Relaxed structures: RbKMoCl4Br2

A uniaxial stress strained RbKMoCl4Br2 along [001]. Positive strain is tensile. Indices refer to the conventional cell of the ordered crystal (C2). On the tetragonal axes of the simpler crystal in which Rb and K aren't told apart, [001] is of the type <111>. The atoms and the rest of the lattice relaxed, so that the only stress is the imposed one.

RbKMoCl4Br2 (C2), spin-polarized, relaxed in r2SCAN:
{"group": "C2", "cell": {"a": 9.949, "b": 9.988, "c": 7.304, "beta": 132.89}, "sites": [["Br", "4c", 0.2321, 0.4988, 0.9831], ["Cl", "2b", 0, 0.2629, 0.5], ["Cl", "2b", 0, 0.7377, 0.5], ["Cl", "4c", 0.2468, 0.5019, 0.5173], ["K", "2a", 0, 0.2429, 0], ["Mo", "2b", 0, 0.5001, 0.5], ["Rb", "2a", 0, 0.7548, 0]]}

RbKMoCl4Br2 (C2), -2.4% uniaxial strain along [001], spin-polarized, relaxed in r2SCAN:
{"group": "C2", "cell": {"a": 9.788, "b": 10.159, "c": 7.133, "beta": 132.02}, "sites": [["Br", "4c", 0.2394, 0.5023, 0.0147], ["Cl", "2b", 0, 0.2335, 0.5], ["Cl", "2b", 0, 0.7654, 0.5], ["Cl", "4c", 0.2219, 0.9963, 0.4613], ["K", "2a", 0, 0.7618, 0], ["Mo", "2b", 0, 0.9999, 0.5], ["Rb", "2a", 0, 0.2421, 0]]}

RbKMoCl4Br2 (C2), -2.4% uniaxial strain along [001], spin-polarized, relaxed in PBEsol:
{"group": "C2", "cell": {"a": 9.796, "b": 10.24, "c": 6.915, "beta": 133.95}, "sites": [["Br", "4c", 0.2281, 0.5021, 0.9955], ["Cl", "2b", 0, 0.2315, 0.5], ["Cl", "2b", 0, 0.7675, 0.5], ["Cl", "4c", 0.2189, 0.9969, 0.4573], ["K", "2a", 0, 0.7598, 0], ["Mo", "2b", 0, 0.9995, 0.5], ["Rb", "2a", 0, 0.2436, 0]]}

RbKMoCl4Br2 (C2), -1.2% uniaxial strain along [001], spin-polarized, relaxed in r2SCAN:
{"group": "C2", "cell": {"a": 9.863, "b": 10.075, "c": 7.22, "beta": 132.45}, "sites": [["Br", "4c", 0.2431, 0.5019, 0.0159], ["Cl", "2b", 0, 0.2352, 0.5], ["Cl", "2b", 0, 0.7638, 0.5], ["Cl", "4c", 0.2246, 0.997, 0.4697], ["K", "2a", 0, 0.7605, 0], ["Mo", "2b", 0, 0.9998, 0.5], ["Rb", "2a", 0, 0.2429, 0]]}

RbKMoCl4Br2 (C2), -1.2% uniaxial strain along [001], spin-polarized, relaxed in PBEsol:
{"group": "C2", "cell": {"a": 9.879, "b": 10.115, "c": 7.0, "beta": 134.29}, "sites": [["Br", "4c", 0.2348, 0.5015, 0.9969], ["Cl", "2b", 0, 0.2339, 0.5], ["Cl", "2b", 0, 0.7652, 0.5], ["Cl", "4c", 0.2244, 0.9976, 0.4712], ["K", "2a", 0, 0.758, 0], ["Mo", "2b", 0, 0.9996, 0.5], ["Rb", "2a", 0, 0.245, 0]]}

RbKMoCl4Br2 (C2), +1.2% uniaxial strain along [001], spin-polarized, relaxed in r2SCAN:
{"group": "C2", "cell": {"a": 10.019, "b": 9.92, "c": 7.301, "beta": 132.59}, "sites": [["Br", "4c", 0.2331, 0.4992, 0.9815], ["Cl", "2b", 0, 0.2614, 0.5], ["Cl", "2b", 0, 0.739, 0.5], ["Cl", "4c", 0.2418, 0.5013, 0.5102], ["K", "2a", 0, 0.2444, 0], ["Mo", "2b", 0, 0.5, 0.5], ["Rb", "2a", 0, 0.7544, 0]]}

RbKMoCl4Br2 (C2), +1.2% uniaxial strain along [001], spin-polarized, relaxed in PBEsol:
{"group": "C2", "cell": {"a": 10.022, "b": 9.935, "c": 7.091, "beta": 134.33}, "sites": [["Br", "4c", 0.2412, 0.4992, 0.9987], ["Cl", "2b", 0, 0.2624, 0.5], ["Cl", "2b", 0, 0.738, 0.5], ["Cl", "4c", 0.242, 0.5012, 0.5119], ["K", "2a", 0, 0.2446, 0], ["Mo", "2b", 0, 0.5002, 0.5], ["Rb", "2a", 0, 0.7539, 0]]}

RbKMoCl4Br2 (C2), +2.4% uniaxial strain along [001], spin-polarized, relaxed in r2SCAN:
{"group": "C2", "cell": {"a": 10.088, "b": 9.853, "c": 7.296, "beta": 132.28}, "sites": [["Br", "4c", 0.234, 0.4994, 0.9797], ["Cl", "2b", 0, 0.2598, 0.5], ["Cl", "2b", 0, 0.7402, 0.5], ["Cl", "4c", 0.2369, 0.5006, 0.5029], ["K", "2a", 0, 0.246, 0], ["Mo", "2b", 0, 0.4999, 0.5], ["Rb", "2a", 0, 0.754, 0]]}

RbKMoCl4Br2 (C2), +2.4% uniaxial strain along [001], spin-polarized, relaxed in PBEsol:
{"group": "C2", "cell": {"a": 10.102, "b": 9.835, "c": 7.102, "beta": 134.1}, "sites": [["Br", "4c", 0.2415, 0.4994, 0.9966], ["Cl", "2b", 0, 0.2602, 0.5], ["Cl", "2b", 0, 0.7399, 0.5], ["Cl", "4c", 0.2375, 0.5008, 0.5058], ["K", "2a", 0, 0.2458, 0], ["Mo", "2b", 0, 0.5001, 0.5], ["Rb", "2a", 0, 0.7537, 0]]}

RbKMoCl4Br2 (C2), +2.4% uniaxial strain along [001], other dimensions held, spin-polarized, relaxed in r2SCAN:
{"group": "C2", "cell": {"a": 10.061, "b": 9.995, "c": 7.301, "beta": 132.12}, "sites": [["Br", "4c", 0.2299, 0.4991, 0.9786], ["Cl", "2b", 0, 0.2629, 0.5], ["Cl", "2b", 0, 0.7373, 0.5], ["Cl", "4c", 0.2406, 0.5012, 0.5096], ["K", "2a", 0, 0.2435, 0], ["Mo", "2b", 0, 0.5, 0.5], ["Rb", "2a", 0, 0.7557, 0]]}

RbKMoCl4Br2 (C2), +2.4% uniaxial strain along [001], other dimensions held, spin-polarized, relaxed in PBEsol:
{"group": "C2", "cell": {"a": 10.08, "b": 10.007, "c": 7.087, "beta": 133.97}, "sites": [["Br", "4c", 0.2388, 0.4992, 0.9966], ["Cl", "2b", 0, 0.2639, 0.5], ["Cl", "2b", 0, 0.7364, 0.5], ["Cl", "4c", 0.2398, 0.5011, 0.5102], ["K", "2a", 0, 0.244, 0], ["Mo", "2b", 0, 0.5002, 0.5], ["Rb", "2a", 0, 0.7548, 0]]}
